Relaxed structures: P63/mmc MoTe2(0001) on Fm-3m SrF2(111)

4 cells of MoTe2(0001) on 3 of SrF2(111), with [2-1-10] along [1-21]; the film is strained by −0.3% and −0.3% in the plane and +0.2% along its normal. The learned potential PET-MAD placed the film on the substrate, for up to three pairs of terminations. DFT then relaxed up to 6 Å on each side of the interface, with the rest of the substrate held and the rest of the film rigid, and the same atoms of each slab alone.

The interface (36 F, 16 Mo, 18 Sr and 32 Te atoms), relaxed in r2SCAN+rVV10:
102
Lattice="0 7.0715 0 -6.1241 -3.5358 0 0 0 60.48" pbc="T T F"
F -6.12 -3.534 7.122
F -4.078 0.002 7.122
F -2.037 3.538 7.122
Sr -6.122 1.178 7.937
Sr -2.039 1.178 7.937
Sr -4.081 4.714 7.937
F -6.12 -1.179 8.776
F -4.079 2.357 8.776
F -2.038 5.893 8.776
F -4.081 -2.356 10.414
F -6.123 1.18 10.414
F -2.04 1.18 10.414
Sr -2.043 -1.178 11.253
Sr -4.085 2.357 11.253
Sr -0.002 2.357 11.253
F -4.083 0 12.09
F 0 0 12.09
F -2.041 3.536 12.09
F -2.041 -1.179 13.757
F -4.083 2.357 13.757
F 0 2.357 13.757
Sr -4.083 0 14.59
Sr 0 0 14.59
Sr -2.041 3.536 14.59
F -4.083 -2.357 15.424
F -2.041 1.179 15.424
F 0 4.714 15.424
F -4.083 0 17.09
F 0 0 17.09
F -2.041 3.536 17.09
Sr -4.083 -2.357 17.924
Sr -2.041 1.179 17.924
Sr 0 4.714 17.924
F -2.041 -1.179 18.757
F -4.083 2.357 18.757
F 0 2.357 18.757
F -4.083 -2.357 20.424
F -2.041 1.179 20.424
F 0 4.714 20.424
Sr -2.042 -1.179 21.252
Sr -4.083 2.356 21.252
Sr 0 2.356 21.253
F -4.083 -0.004 22.098
F -0.002 0 22.097
F -2.04 3.535 22.097
F -2.04 -1.178 23.735
F -4.085 2.345 23.725
F -0.001 2.355 23.737
Sr -4.084 0 24.567
Sr -2.038 3.529 24.565
Sr -0.004 7.063 24.566
F -4.08 4.687 25.33
F -6.118 1.182 25.383
F -2.053 1.186 25.38
Te -4.209 -1.609 28.434
Te -1.132 0.13 28.424
Te -4.206 1.913 28.414
Te -1.155 3.672 28.422
Mo -3.179 0.151 30.221
Mo -0.128 1.909 30.222
Mo -3.193 3.681 30.219
Mo -0.12 5.436 30.218
Te -4.207 -1.618 32.017
Te -1.139 0.136 32.018
Te -4.206 1.911 32.019
Te -1.151 3.675 32.018
Te -3.188 0.138 35.512
Te -0.126 1.906 35.512
Te -3.188 3.674 35.512
Te -0.126 5.441 35.512
Mo -4.207 -1.631 37.31
Mo -1.145 0.137 37.31
Mo -4.207 1.905 37.31
Mo -1.145 3.673 37.31
Te -3.188 0.135 39.109
Te -0.126 1.903 39.109
Te -3.188 3.671 39.109
Te -0.126 5.439 39.109
Te -4.207 -1.631 42.65
Te -1.145 0.136 42.65
Te -4.207 1.904 42.65
Te -1.145 3.672 42.65
Mo -3.188 0.136 44.448
Mo -0.126 1.904 44.448
Mo -3.188 3.672 44.448
Mo -0.126 5.44 44.448
Te -4.207 -1.632 46.246
Te -1.144 0.136 46.246
Te -4.207 1.904 46.246
Te -1.144 3.672 46.246
Te -3.186 0.142 49.744
Te -0.124 1.909 49.744
Te -3.186 3.677 49.744
Te -0.124 5.445 49.744
Mo -4.207 -1.627 51.542
Mo -1.145 0.141 51.542
Mo -4.207 1.909 51.542
Mo -1.145 3.677 51.542
Te -3.186 0.139 53.336
Te -0.124 1.907 53.336
Te -3.186 3.675 53.336
Te -0.124 5.442 53.336

The strained slab of P63/mmc MoTe2(0001) alone (16 Mo and 32 Te atoms), relaxed in r2SCAN+rVV10:
48
Lattice="0 7.0715 0 -6.1241 -3.5358 0 0 0 38.4" pbc="T T F"
Te -4.211 -1.653 6.749
Te -4.21 1.882 6.749
Te -1.149 3.65 6.749
Te -1.148 0.115 6.75
Mo -3.193 0.115 8.542
Mo -0.131 1.883 8.542
Mo -3.193 3.651 8.541
Mo -0.131 5.419 8.541
Te -4.211 -1.653 10.338
Te -1.149 0.116 10.339
Te -4.211 1.883 10.338
Te -1.149 3.651 10.338
Te -3.195 0.121 13.826
Te -0.133 1.889 13.826
Te -3.195 3.656 13.826
Te -0.133 5.424 13.826
Mo -4.214 -1.648 15.625
Mo -1.152 0.12 15.625
Mo -4.214 1.887 15.625
Mo -1.152 3.655 15.625
Te -3.195 0.118 17.424
Te -0.133 1.886 17.424
Te -3.195 3.654 17.424
Te -0.133 5.422 17.424
Te -4.214 -1.649 20.965
Te -1.152 0.119 20.965
Te -4.214 1.887 20.965
Te -1.152 3.655 20.965
Mo -3.196 0.119 22.763
Mo -0.134 1.887 22.763
Mo -3.196 3.655 22.763
Mo -0.134 5.423 22.763
Te -4.214 -1.649 24.561
Te -1.152 0.119 24.561
Te -4.214 1.887 24.561
Te -1.152 3.654 24.561
Te -3.193 0.124 28.059
Te -0.131 1.892 28.059
Te -3.193 3.66 28.059
Te -0.131 5.428 28.059
Mo -4.214 -1.644 29.857
Mo -1.152 0.124 29.857
Mo -4.214 1.892 29.857
Mo -1.152 3.659 29.857
Te -3.193 0.121 31.651
Te -0.131 1.889 31.651
Te -3.193 3.657 31.651
Te -0.131 5.425 31.651
